Relaxed surfaces of MnGeCo2 (Fm-3m)

Miller indices refer to the conventional cell with roughly a = 5.7 Å. A slab's termination, or an adsorbate's site, needn't be the most stable one. Unless it was free, the lattice is the bulk crystal's, which may come from another functional.

A (110) slab with H added as an adsorbate (Co20Ge10HMn10, net moment 49.6 μB), relaxed in RPBE with the first 24 atoms held:
41
Lattice="4.0873 5.7803 0 -4.0873 5.7803 0 0 0 22.4546" pbc="T T F"
Mn 0 0 5.814
Ge 0 2.89 5.837
Mn 0 5.78 5.814
Ge 0 8.67 5.837
Co -2.044 4.264 5.993
Co 2.044 4.264 5.993
Co -2.044 7.297 5.993
Co 2.044 7.297 5.993
Co 0 1.448 7.941
Co 0 4.333 7.941
Ge -2.044 5.78 7.909
Ge 2.044 5.78 7.909
Co 0 7.228 7.941
Co 0 10.113 7.941
Mn -2.044 2.89 7.965
Mn 2.044 2.89 7.965
Mn 0 0 9.977
Ge 0 2.89 9.977
Co -2.044 4.35 9.977
Co 2.044 4.35 9.977
Mn 0 5.78 9.977
Co -2.044 7.211 9.977
Co 2.044 7.211 9.977
Ge 0 8.67 9.977
Co -0.004 1.445 12.017
Mn -2.045 2.899 11.989
Co 0.002 4.335 12.017
Ge -2.044 5.78 12.011
Co 0.002 7.225 12.017
Mn -2.045 8.661 11.989
Co -0.004 10.116 12.017
Ge 2.043 5.78 12.061
Co 2.042 4.233 13.956
Co -2.045 4.293 13.97
Co -2.045 7.267 13.97
Co 2.042 7.328 13.956
Ge -0.001 2.89 14.125
Ge -0.001 8.67 14.125
Mn 0.023 5.78 14.169
Mn 4.062 5.78 14.17
H -2.048 5.78 14.891

A (110) slab with CH3 added as an adsorbate (CCo20Ge10H3Mn10, net moment 50.2 μB), relaxed in RPBE with the first 24 atoms held:
44
Lattice="4.0873 5.7803 0 -4.0873 5.7803 0 0 0 22.4546" pbc="T T F"
Mn 0 0 5.814
Ge 0 2.89 5.837
Mn 0 5.78 5.814
Ge 0 8.67 5.837
Co -2.044 4.264 5.993
Co 2.044 4.264 5.993
Co -2.044 7.297 5.993
Co 2.044 7.297 5.993
Co 0 1.448 7.941
Co 0 4.333 7.941
Ge -2.044 5.78 7.909
Ge 2.044 5.78 7.909
Co 0 7.228 7.941
Co 0 10.113 7.941
Mn -2.044 2.89 7.965
Mn 2.044 2.89 7.965
Mn 0 0 9.977
Ge 0 2.89 9.977
Co -2.044 4.35 9.977
Co 2.044 4.35 9.977
Mn 0 5.78 9.977
Co -2.044 7.211 9.977
Co 2.044 7.211 9.977
Ge 0 8.67 9.977
Co -0.009 1.447 12.013
Mn -2.045 2.917 12.005
Co 0.002 4.334 12.012
Ge -2.046 5.78 12.025
Co 0.002 7.227 12.012
Mn -2.045 8.643 12.005
Co -0.009 10.114 12.013
Ge 2.05 5.78 12.052
Co 2.046 4.229 13.966
Co -2.049 4.355 14.032
Co -2.049 7.205 14.032
Co 2.046 7.332 13.966
Ge -0.004 2.896 14.09
Mn 0.084 5.78 14.104
Mn 4.045 5.78 14.121
Ge -0.004 8.664 14.09
C -2.518 5.78 15.668
H -1.95 4.898 16.052
H -1.95 6.663 16.052
H -3.472 5.78 16.242

A (110) slab with CH3 added as an adsorbate (CCo20Ge10H3Mn10, net moment 50.3 μB), relaxed in RPBE with the first 24 atoms held:
44
Lattice="4.0873 5.7803 0 -4.0873 5.7803 0 0 0 22.4546" pbc="T T F"
Mn 0 0 5.814
Ge 0 2.89 5.837
Mn 0 5.78 5.814
Ge 0 8.67 5.837
Co -2.044 4.264 5.993
Co 2.044 4.264 5.993
Co -2.044 7.297 5.993
Co 2.044 7.297 5.993
Co 0 1.448 7.941
Co 0 4.333 7.941
Ge -2.044 5.78 7.909
Ge 2.044 5.78 7.909
Co 0 7.228 7.941
Co 0 10.113 7.941
Mn -2.044 2.89 7.965
Mn 2.044 2.89 7.965
Mn 0 0 9.977
Ge 0 2.89 9.977
Co -2.044 4.35 9.977
Co 2.044 4.35 9.977
Mn 0 5.78 9.977
Co -2.044 7.211 9.977
Co 2.044 7.211 9.977
Ge 0 8.67 9.977
Co -0.007 1.445 12.012
Mn -2.044 2.916 12.002
Co 0.003 4.333 12.021
Ge -2.044 5.78 12.021
Co 0.007 7.225 12.012
Mn -2.044 8.643 11.997
Co -0.003 10.114 12.021
Ge 2.044 5.776 12.051
Co 2.044 4.216 13.962
Co -2.044 4.342 14.027
Co -2.044 7.175 14.038
Co 2.044 7.328 13.962
Ge 0.008 2.879 14.09
Mn 0.066 5.786 14.132
Mn 4.021 5.786 14.132
Ge -0.008 8.659 14.09
C -2.044 5.819 15.691
H -2.044 4.681 15.843
H -2.917 6.133 16.294
H -1.17 6.133 16.294
